Relaxed structures from a DFT study of Si on Ga's site next to interstitial H in InGaAs2 (P-4m2); In and Ga in alternate (001) planes (the real alloy is mostly random)

They can include metastable forms, forms that only their symmetry keeps from distorting, and reference structures, such as a clean host or a free molecule. Many lattices were held, and may come from another functional. Learned potentials proposed many of the starting structures, and made any amorphous part.

A supercell with the defect (32 As, 15 Ga, 1 H, 16 In and 1 Si atoms), relaxed in r2SCAN:
65
Lattice="8.306 -8.306 0 8.306 8.306 0 0 0 11.8449" pbc="T T T"
In 4.15 -4.131 0.007
In 8.311 -4.095 0
In 12.453 -4.094 0
In 8.308 0.015 -0.001
In 12.458 0.016 0
In 8.308 4.175 0.007
As 8.247 -6.206 1.581
As 4.153 -2.058 1.603
As 8.31 -2.05 1.616
As 12.455 -2.05 1.616
H 2.077 0.342 1.628
As 4.213 2.1 1.58
As 8.307 2.089 1.598
As 12.458 2.09 1.598
As 8.306 6.248 1.603
Si 2.077 1.529 2.569
Ga 10.382 -2.189 2.998
Ga 6.225 -2.088 2.962
Ga 10.382 2.031 2.962
Ga 6.262 2.097 3.002
Ga 14.504 2.097 3.002
Ga 6.235 6.218 2.961
Ga 10.382 6.187 2.973
As 10.383 -4.405 4.144
As 10.383 -0.057 4.316
As 6.235 -0.003 4.325
As 14.531 -0.004 4.324
As 10.382 4.11 4.329
As 6.232 -4.141 4.354
As 2.077 -0.051 4.369
As 6.228 4.165 4.354
In 8.396 -4.156 5.847
In 12.37 -4.156 5.846
In 4.147 -4.139 5.935
In 8.316 0.006 5.925
In 12.45 0.006 5.924
In 8.312 4.168 5.937
In 8.275 -8.263 5.952
In 4.185 0.042 5.952
As 8.307 -6.186 7.525
As 4.15 -2.061 7.522
As 8.319 -2.097 7.488
As 12.446 -2.097 7.487
As 4.153 2.12 7.525
As 8.31 2.083 7.522
As 12.455 2.082 7.521
As 8.309 6.246 7.522
Ga 2.077 -2.073 8.893
Ga 6.244 -2.108 8.862
Ga 10.383 -2.086 8.866
Ga 2.077 2.064 8.882
Ga 6.234 2.066 8.881
Ga 10.383 2.066 8.89
Ga 14.531 2.066 8.88
Ga 6.214 6.198 8.861
As 10.382 -4.159 10.243
As 6.249 -0.026 10.221
As 10.383 -0.015 10.244
As 14.515 -0.026 10.221
As 10.382 4.148 10.247
As 6.228 -4.169 10.252
As 2.076 0.001 10.251
As 6.23 4.137 10.252
In 4.178 0.01 11.826
In 16.586 0.011 11.826

A supercell with the defect (32 As, 15 Ga, 1 H, 16 In and 1 Si atoms), relaxed in HSE06:
65
Lattice="8.306 -8.306 0 8.306 8.306 0 0 0 11.8449" pbc="T T T"
In 4.151 -4.133 0.007
In 8.315 -4.098 0
In 12.453 -4.099 0.001
In 8.308 0.014 0
In 12.457 0.015 0.002
In 8.31 4.173 0.007
As 8.255 -6.209 1.58
As 4.153 -2.058 1.597
As 8.311 -2.052 1.611
As 12.454 -2.051 1.611
H 2.076 0.332 1.635
As 4.204 2.097 1.581
As 8.305 2.089 1.596
As 12.46 2.09 1.596
As 8.306 6.248 1.598
Si 2.076 1.529 2.569
Ga 10.383 -2.19 3
Ga 6.226 -2.087 2.959
Ga 10.382 2.035 2.963
Ga 6.257 2.096 3.005
Ga 14.508 2.096 3.004
Ga 6.233 6.219 2.96
Ga 10.383 6.194 2.969
As 10.383 -4.409 4.145
As 10.383 -0.055 4.319
As 6.235 -0.004 4.33
As 14.53 -0.004 4.33
As 10.381 4.117 4.331
As 6.233 -4.14 4.357
As 2.077 -0.045 4.369
As 6.225 4.166 4.357
In 8.397 -4.157 5.846
In 12.368 -4.158 5.846
In 4.147 -4.141 5.933
In 8.317 0.004 5.925
In 12.449 0.003 5.925
In 8.31 4.168 5.935
In 8.275 -8.264 5.951
In 4.184 0.041 5.952
As 8.307 -6.186 7.52
As 4.151 -2.062 7.517
As 8.319 -2.098 7.485
As 12.446 -2.098 7.485
As 4.152 2.119 7.52
As 8.31 2.083 7.516
As 12.456 2.082 7.517
As 8.308 6.246 7.518
Ga 2.077 -2.074 8.891
Ga 6.244 -2.106 8.863
Ga 10.383 -2.084 8.869
Ga 2.077 2.064 8.881
Ga 6.233 2.068 8.881
Ga 10.383 2.067 8.887
Ga 14.532 2.067 8.881
Ga 6.215 6.2 8.864
As 10.384 -4.158 10.247
As 6.249 -0.022 10.226
As 10.383 -0.012 10.249
As 14.515 -0.022 10.227
As 6.23 -4.168 10.257
As 2.077 0.001 10.254
As 6.231 4.138 10.258
As 10.383 4.148 10.25
In 4.177 0.01 11.826
In 16.588 0.01 11.826

A supercell with the defect (32 As, 15 Ga, 1 H, 16 In and 1 Si atoms), relaxed in PBEsol:
65
Lattice="8.306 -8.306 0 8.306 8.306 0 0 0 11.8449" pbc="T T T"
In 4.149 -4.126 0.008
In 8.31 -4.091 0
In 12.456 -4.092 0
In 8.31 4.18 0.008
As 8.243 -6.201 1.58
As 4.152 -2.051 1.602
As 8.31 -2.045 1.617
As 12.456 -2.045 1.616
H 2.075 0.338 1.631
As 4.217 2.104 1.581
As 8.309 2.094 1.597
As 12.456 2.093 1.598
As 8.307 6.256 1.602
Si 2.076 1.548 2.586
Ga 10.383 -2.202 2.992
Ga 6.224 -2.088 2.962
Ga 10.383 2.027 2.961
Ga 6.264 2.098 3.001
Ga 14.501 2.098 3.001
Ga 6.235 6.219 2.962
Ga 10.382 6.194 2.97
As 10.382 -4.437 4.126
As 10.383 -0.066 4.313
As 6.234 -0.003 4.326
As 14.531 -0.003 4.327
As 10.382 4.113 4.327
As 6.231 -4.14 4.356
As 2.076 -0.054 4.38
As 6.228 4.166 4.356
In 8.398 -4.163 5.839
In 12.366 -4.164 5.84
In 4.145 -4.137 5.937
In 8.316 0.005 5.922
In 12.449 0.006 5.922
In 8.314 4.169 5.937
In 8.274 -8.261 5.958
In 4.185 0.044 5.957
As 8.307 -6.18 7.528
As 4.152 -2.059 7.524
As 8.321 -2.101 7.482
As 12.444 -2.101 7.481
As 4.153 2.125 7.528
As 8.311 2.083 7.519
As 12.454 2.083 7.519
As 8.308 6.247 7.524
Ga 2.077 -2.078 8.893
Ga 6.247 -2.114 8.86
Ga 10.383 -2.09 8.864
Ga 2.077 2.064 8.883
Ga 6.237 2.064 8.881
Ga 10.383 2.062 8.887
Ga 14.529 2.064 8.881
Ga 6.213 6.192 8.859
As 10.383 -4.159 10.245
As 6.249 -0.027 10.221
As 10.382 -0.018 10.243
As 14.516 -0.027 10.22
As 10.383 4.144 10.248
As 6.227 -4.171 10.254
As 2.077 -0.001 10.252
As 6.232 4.135 10.254
In 4.177 0.016 11.826
In 8.308 0.02 11.843
In 12.457 0.02 11.843
In 16.588 0.017 11.826

A supercell with the defect (32 As, 15 Ga, 1 H, 16 In and 1 Si atoms), relaxed in RPBE:
65
Lattice="8.306 -8.306 0 8.306 8.306 0 0 0 11.8449" pbc="T T T"
In 4.148 -4.122 0.011
In 8.315 -4.084 0
In 12.45 -4.082 0.002
In 8.312 4.184 0.011
As 8.252 -6.194 1.589
As 4.151 -2.045 1.602
As 8.311 -2.041 1.621
As 12.454 -2.039 1.621
H 2.076 0.324 1.628
As 4.208 2.113 1.589
As 8.304 2.094 1.6
As 12.46 2.096 1.601
As 8.308 6.26 1.602
Si 2.077 1.527 2.571
Ga 10.382 -2.219 2.998
Ga 6.221 -2.092 2.959
Ga 10.382 2.015 2.96
Ga 6.26 2.097 3.01
Ga 14.505 2.098 3.01
Ga 6.237 6.215 2.959
Ga 10.382 6.196 2.978
As 10.383 -4.471 4.098
As 10.383 -0.08 4.311
As 6.235 -0.008 4.325
As 14.531 -0.007 4.324
As 10.383 4.105 4.323
As 6.233 -4.138 4.36
As 2.077 -0.041 4.381
As 6.227 4.168 4.36
In 8.416 -4.158 5.826
In 12.351 -4.158 5.826
In 4.143 -4.133 5.937
In 8.317 0.009 5.924
In 12.449 0.009 5.924
In 8.317 4.173 5.937
In 8.269 -8.25 5.959
In 4.191 0.056 5.959
As 8.307 -6.169 7.529
As 4.149 -2.055 7.522
As 8.323 -2.103 7.478
As 12.442 -2.104 7.478
As 4.152 2.137 7.529
As 8.311 2.086 7.52
As 12.454 2.086 7.52
As 8.31 6.252 7.522
Ga 2.076 -2.074 8.896
Ga 6.246 -2.123 8.854
Ga 10.382 -2.09 8.864
Ga 2.077 2.056 8.884
Ga 6.236 2.064 8.881
Ga 10.382 2.062 8.889
Ga 14.529 2.064 8.881
Ga 6.212 6.183 8.855
As 10.383 -4.162 10.241
As 6.254 -0.034 10.212
As 10.382 -0.019 10.242
As 14.511 -0.033 10.212
As 10.383 4.144 10.247
As 6.228 -4.175 10.256
As 2.077 -0.002 10.26
As 6.231 4.131 10.257
In 4.19 0.027 11.825
In 8.307 0.022 11.844
In 12.457 0.025 11.844
In 16.575 0.026 11.825
